Relaxed surfaces of Bi4MnFe3O12 (P1)

Miller indices refer to the conventional cell with roughly a = 5.7 Å, b = 5.7 Å, c = 9.7 Å, alpha = 88.7°, beta = 73.3°, gamma = 61.0°. A slab's termination, or an adsorbate's site, needn't be the most stable one. Unless it was free, the lattice is the bulk crystal's, which may come from another functional.

A (120) slab (16 Bi, 12 Fe, 4 Mn and 48 O atoms, net moment 4 μB), relaxed in r2SCAN+rVV10 with the first 32 atoms held:
80
Lattice="9.535 0 0 3.0541 9.1563 0 0 0 26.097" pbc="T T F"
O 3.309 2.787 11.176
O 9.551 7.262 11.313
Fe 1.79 1.32 11.616
Bi 1.725 4.396 11.635
Bi 4.92 6.758 11.62
Bi 8.137 2.079 11.677
Mn 4.917 3.704 11.674
Fe 8.076 5.891 11.679
Fe 11.226 8.158 11.657
Bi 8.045 8.979 11.701
O 9.651 0.419 11.991
O 6.33 5.039 12.055
O 3.812 4.906 12.725
O 7.108 0.373 12.841
O 3.01 0.488 12.839
O 9.206 4.984 12.987
O 1.333 2.723 13.073
O 11.813 7.221 13.256
O 7.659 7.346 13.257
O 5.475 2.672 13.423
O 4.899 7.298 13.981
O 8.087 2.617 14.118
Bi 3.456 2.113 14.425
Fe 3.38 5.831 14.421
Bi 3.315 8.907 14.441
Fe 6.612 1.246 14.484
Fe 9.762 3.513 14.462
Bi 6.581 4.334 14.507
Bi 9.727 6.591 14.483
Mn 6.507 8.215 14.479
O 1.706 4.931 14.797
O 4.867 0.395 14.86
O 10.78 8.95 7.687
O 1.196 2.121 7.933
O 5.465 2.372 7.93
O 7.283 6.752 8.047
O 4.549 7.435 8.412
Fe 6.632 1.032 8.596
O 8.121 2.664 8.602
Bi 9.562 0.137 8.756
Bi 6.507 4.08 8.813
Bi 3.174 2.397 8.865
Fe 9.818 3.495 8.884
O 1.969 4.653 8.882
Bi 9.246 6.973 8.865
Mn 6.354 8.059 8.902
Fe 3.317 6.046 9.018
O 8.212 8.914 9.161
O 2.572 0.474 9.876
O 8.696 5.016 9.981
O 4.538 5.103 10.07
O 7.699 0.501 10.243
O 2.596 7.242 10.26
O 10.259 2.676 10.563
O 6.067 2.797 10.558
O 6.895 7.28 10.744
O 2.307 0.262 15.431
O 8.675 4.886 15.548
O 4.524 4.992 15.723
O 2.969 7.268 15.825
O 7.71 0.394 15.944
O 6.262 2.692 16.012
O 10.215 2.44 16.068
O 7.102 7.216 16.283
O 3.624 2.214 16.871
O 9.623 7.194 17.043
Fe 1.983 0.977 17.202
Bi 8.459 2.1 17.195
Mn 5.025 3.487 17.213
Fe 11.437 8.024 17.223
Bi 7.965 8.957 17.161
Fe 8.258 5.645 17.253
Bi 1.874 4.767 17.517
Bi 4.912 6.401 17.496
O 6.489 4.859 17.591
O 0.161 0.368 17.715
O 6.05 8.942 18.15
O 9.389 4.556 18.259
O 2.446 6.645 18.332
O 4.023 4.502 18.361

A (120) slab (24 Bi, 18 Fe, 6 Mn and 72 O atoms, net moment 6 μB), relaxed in r2SCAN+rVV10 with the first 46 atoms held:
120
Lattice="9.535 0 0 3.0541 9.1563 0 0 0 31.708" pbc="T T F"
O 7.108 0.373 12.841
O 3.01 0.488 12.839
O 9.206 4.984 12.987
O 1.333 2.723 13.073
O 11.813 7.221 13.256
O 7.659 7.346 13.257
O 5.475 2.672 13.423
O 4.899 7.298 13.981
O 8.087 2.617 14.118
Bi 3.456 2.113 14.425
Fe 3.38 5.831 14.421
Bi 3.315 8.907 14.441
Fe 6.612 1.246 14.484
Fe 9.762 3.513 14.462
Bi 6.581 4.334 14.507
Bi 9.727 6.591 14.483
Mn 6.507 8.215 14.479
O 1.706 4.931 14.797
O 4.867 0.395 14.86
O 2.348 0.262 15.53
O 8.699 4.884 15.646
O 4.6 4.999 15.645
O 7.743 0.34 15.792
O 2.923 7.234 15.878
O 10.349 2.577 16.062
O 6.195 2.702 16.063
O 7.065 7.184 16.228
O 3.435 2.654 16.787
O 9.678 7.129 16.924
Fe 1.916 1.187 17.226
Bi 1.851 4.263 17.246
Bi 5.046 6.625 17.231
Bi 8.263 1.946 17.288
Mn 5.044 3.57 17.284
Fe 8.202 5.758 17.29
Fe 11.352 8.025 17.268
Bi 8.171 8.846 17.312
O 0.243 0.286 17.602
O 6.457 4.906 17.666
O 3.938 4.773 18.336
O 7.235 0.24 18.452
O 3.136 0.355 18.45
O 9.333 4.851 18.598
O 1.459 2.59 18.684
O 2.404 7.088 18.867
O 7.786 7.213 18.868
O 10.681 8.926 7.697
O 1.099 2.077 7.932
O 5.435 2.447 7.949
O 7.297 6.766 8.022
O 4.544 7.371 8.382
Fe 6.621 1.105 8.59
O 8.064 2.635 8.579
Bi 9.553 0.111 8.712
Bi 3.12 2.404 8.808
Bi 6.501 4.135 8.803
O 2.047 4.545 8.849
Bi 9.28 7.082 8.785
Fe 9.764 3.466 8.917
Mn 6.321 8.024 8.894
Fe 3.354 5.99 9.041
O 8.185 8.953 9.127
O 2.497 0.406 9.854
O 8.708 4.93 9.941
O 4.596 5.079 10.104
O 7.734 0.496 10.229
O 2.561 7.175 10.231
O 10.23 2.619 10.566
O 6.126 2.829 10.585
O 6.873 7.234 10.723
O 3.288 2.781 11.068
O 9.48 7.289 11.151
Fe 1.811 1.226 11.553
Fe 8.113 5.799 11.572
Fe 11.25 8.14 11.609
Bi 8.031 8.961 11.645
Bi 8.105 2.081 11.669
Mn 4.935 3.697 11.689
Bi 1.728 4.355 11.662
Bi 4.955 6.737 11.706
O 0.193 0.292 11.982
O 6.346 5.052 12.153
O 3.773 4.827 12.76
O 5.635 2.461 19.04
O 5.063 7.095 19.571
O 8.267 2.451 19.694
Bi 3.453 8.771 19.929
Bi 6.69 4.203 20.006
Bi 3.649 2.088 20.062
Fe 9.895 3.435 20.08
Fe 3.555 5.645 20.087
Bi 9.819 6.557 20.085
Mn 6.613 8.077 20.111
Fe 6.853 1.078 20.155
O 4.991 0.312 20.582
O 1.797 4.883 20.576
O 4.58 4.334 20.928
O 2.383 0.147 21.045
O 8.715 4.81 21.107
O 10.896 9.028 21.253
O 3.408 7.021 21.624
O 6.628 2.567 21.755
O 10.258 2.472 21.851
O 7.326 7.315 21.966
O 3.933 2.074 22.416
O 9.994 6.715 22.528
Fe 1.826 0.92 22.707
Mn 5.159 3.55 22.68
Fe 8.116 5.702 22.686
Fe 11.579 8.007 22.732
Bi 4.85 0.062 22.86
O 6.393 4.94 22.958
Bi 8.484 2.408 23.076
Bi 1.651 4.93 23.067
O 0.151 0.271 23.278
Bi 4.679 6.562 23.49
O 3.987 4.552 23.674
O 9.067 4.387 23.804
O 6.021 9.118 23.79
O 2.539 6.736 24.096
